Relaxed structures: Fm-3m TaC(100) on Fm-3m K2SnCl6(100)

5 cells of TaC(100) on 1 of K2SnCl6(100), with [031] along [011]; the film is strained by −0.8% and −0.8% in the plane and +0.4% along its normal. The learned potential PET-MAD placed the film on the substrate, for up to three pairs of terminations. DFT then relaxed up to 6 Å on each side of the interface, with the rest of the substrate held and the rest of the film rigid, and the same atoms of each slab alone.

The interface (30 C, 24 Cl, 8 K, 4 Sn and 30 Ta atoms), relaxed in r2SCAN+rVV10:
96
Lattice="6.9867 0 0 0 6.9867 0 0 0 48" pbc="T T F"
Cl 3.451 3.485 7.108
K 3.434 0.003 7.692
Cl 1.774 1.766 9.641
Cl 5.215 1.758 9.578
Sn 3.499 3.489 9.563
Cl 1.776 5.216 9.635
Cl 5.213 5.22 9.574
Cl 3.533 3.496 12.011
K 0.007 3.494 12.057
Cl 6.978 6.986 12.12
K 3.5 6.986 12.15
Sn 0 0 14.562
Cl 1.723 1.723 14.562
Cl 5.264 1.723 14.562
Cl 1.723 5.264 14.562
Cl 5.264 5.264 14.562
Cl 0 0 16.998
K 3.493 0 17.032
K 0 3.493 17.032
Cl 3.493 3.493 17.066
Cl 1.77 1.77 19.502
Cl 5.216 1.77 19.502
Sn 3.493 3.493 19.502
Cl 1.77 5.216 19.502
Cl 5.216 5.216 19.502
Cl 3.518 3.537 21.941
K 6.972 3.457 21.894
Cl 6.88 6.821 22.027
K 3.48 6.96 22.009
Cl 1.712 1.743 24.229
Cl 5.265 1.754 24.404
Sn 6.975 0.012 24.457
Cl 1.742 5.297 24.51
Cl 5.264 5.289 24.707
K 0.146 3.405 26.36
Cl 0.177 0.288 26.978
C 4.923 1.064 29.622
C 0.739 2.47 29.591
C 3.535 3.86 29.602
C 6.329 5.247 29.611
C 2.146 6.65 29.637
Ta 0.04 0.362 29.742
Ta 2.839 1.764 29.791
Ta 5.624 3.163 29.804
Ta 1.445 4.556 29.804
Ta 4.23 5.953 29.79
C 0.042 0.366 31.857
Ta 4.94 1.056 31.93
C 2.84 1.764 31.857
Ta 0.733 2.45 31.924
C 5.631 3.163 31.862
Ta 3.535 3.859 31.939
C 1.438 4.553 31.863
Ta 6.336 5.267 31.929
C 4.23 5.954 31.858
Ta 2.13 6.662 31.931
Ta 0.041 0.365 34.083
C 4.931 1.065 34.141
Ta 2.834 1.762 34.085
C 0.74 2.464 34.138
Ta 5.631 3.159 34.088
C 3.535 3.859 34.142
Ta 1.439 4.561 34.087
C 6.329 5.255 34.14
Ta 4.236 5.956 34.086
C 2.138 6.654 34.142
C 0.042 0.366 36.343
Ta 4.933 1.065 36.343
C 2.837 1.764 36.343
Ta 0.741 2.462 36.343
C 5.631 3.161 36.343
Ta 3.535 3.86 36.343
C 1.439 4.558 36.343
Ta 6.33 5.257 36.343
C 4.234 5.956 36.343
Ta 2.138 6.654 36.343
Ta 0.041 0.367 38.519
Ta 2.836 1.764 38.519
Ta 5.631 3.162 38.519
Ta 1.439 4.559 38.519
Ta 4.233 5.956 38.519
C 4.931 1.066 38.596
C 0.74 2.464 38.596
C 3.534 3.861 38.596
C 6.329 5.258 38.596
C 2.137 6.656 38.596
Ta 4.936 1.07 40.659
Ta 0.744 2.467 40.659
Ta 3.539 3.865 40.659
Ta 6.334 5.262 40.659
Ta 2.142 6.659 40.659
C 0.046 0.369 40.89
C 2.84 1.767 40.89
C 5.635 3.164 40.89
C 1.443 4.561 40.89
C 4.238 5.959 40.89

The slab of Fm-3m K2SnCl6(100) alone (24 Cl, 8 K and 4 Sn atoms), relaxed in r2SCAN+rVV10:
36
Lattice="6.9867 0 0 0 6.9867 0 0 0 33.6" pbc="T T F"
Cl 3.451 3.485 6.873
K 3.434 0.003 7.457
Cl 5.215 1.758 9.344
Sn 3.499 3.489 9.328
Cl 5.213 5.22 9.339
Cl 1.774 1.766 9.406
Cl 1.776 5.216 9.4
K 0.007 3.494 11.822
Cl 3.533 3.496 11.776
K 3.5 6.986 11.915
Cl 6.978 6.986 11.885
Sn 0 0 14.327
Cl 1.723 1.723 14.327
Cl 5.264 1.723 14.327
Cl 1.723 5.264 14.327
Cl 5.264 5.264 14.327
Cl 0 0 16.764
K 3.493 0 16.797
K 0 3.493 16.797
Cl 3.493 3.493 16.831
Cl 1.77 1.77 19.267
Cl 5.216 1.77 19.267
Sn 3.493 3.493 19.267
Cl 1.77 5.216 19.267
Cl 5.216 5.216 19.267
K 0.009 3.513 21.686
Cl 3.486 3.497 21.705
Cl 0.033 0 21.824
K 3.496 0.017 21.799
Cl 5.275 1.733 24.199
Cl 5.265 5.268 24.197
Sn 0.007 0.002 24.27
Cl 1.723 1.732 24.258
Cl 1.714 5.249 24.254
K 6.932 3.5 26.144
Cl 6.95 0.004 26.727

The strained slab of Fm-3m TaC(100) alone (30 C and 30 Ta atoms), relaxed in r2SCAN+rVV10:
60
Lattice="6.9867 0 0 0 6.9867 0 0 0 25.6" pbc="T T F"
C 4.937 1.081 7.176
C 0.745 2.479 7.176
C 3.54 3.876 7.176
C 6.334 5.274 7.176
C 2.142 6.671 7.176
Ta 0.046 0.383 7.364
Ta 2.841 1.78 7.364
Ta 5.636 3.177 7.364
Ta 1.444 4.575 7.364
Ta 4.238 5.972 7.364
C 0.046 0.383 9.429
C 2.841 1.78 9.429
C 5.636 3.177 9.429
C 1.444 4.575 9.429
C 4.238 5.972 9.429
Ta 4.937 1.081 9.505
Ta 0.745 2.479 9.505
Ta 3.54 3.876 9.505
Ta 6.334 5.273 9.505
Ta 2.142 6.671 9.505
Ta 0.045 0.383 11.656
C 4.936 1.082 11.712
Ta 2.84 1.78 11.656
C 0.744 2.479 11.712
Ta 5.635 3.178 11.656
C 3.539 3.876 11.712
Ta 1.443 4.575 11.656
C 6.334 5.274 11.712
Ta 4.237 5.973 11.656
C 2.142 6.671 11.712
C 0.046 0.383 13.914
Ta 4.937 1.081 13.914
C 2.841 1.78 13.914
Ta 0.745 2.479 13.914
C 5.636 3.178 13.914
Ta 3.539 3.876 13.914
C 1.444 4.575 13.914
Ta 6.334 5.274 13.914
C 4.238 5.972 13.914
Ta 2.142 6.671 13.914
Ta 0.045 0.384 16.09
Ta 2.84 1.781 16.09
Ta 5.635 3.178 16.09
Ta 1.443 4.576 16.09
Ta 4.237 5.973 16.09
C 4.936 1.083 16.167
C 0.744 2.48 16.167
C 3.538 3.878 16.167
C 6.333 5.275 16.167
C 2.141 6.672 16.167
Ta 4.941 1.086 18.23
Ta 0.749 2.484 18.23
Ta 3.543 3.881 18.23
Ta 6.338 5.278 18.23
Ta 2.146 6.676 18.23
C 0.05 0.386 18.461
C 2.845 1.783 18.461
C 5.639 3.18 18.461
C 1.447 4.578 18.461
C 4.242 5.975 18.461
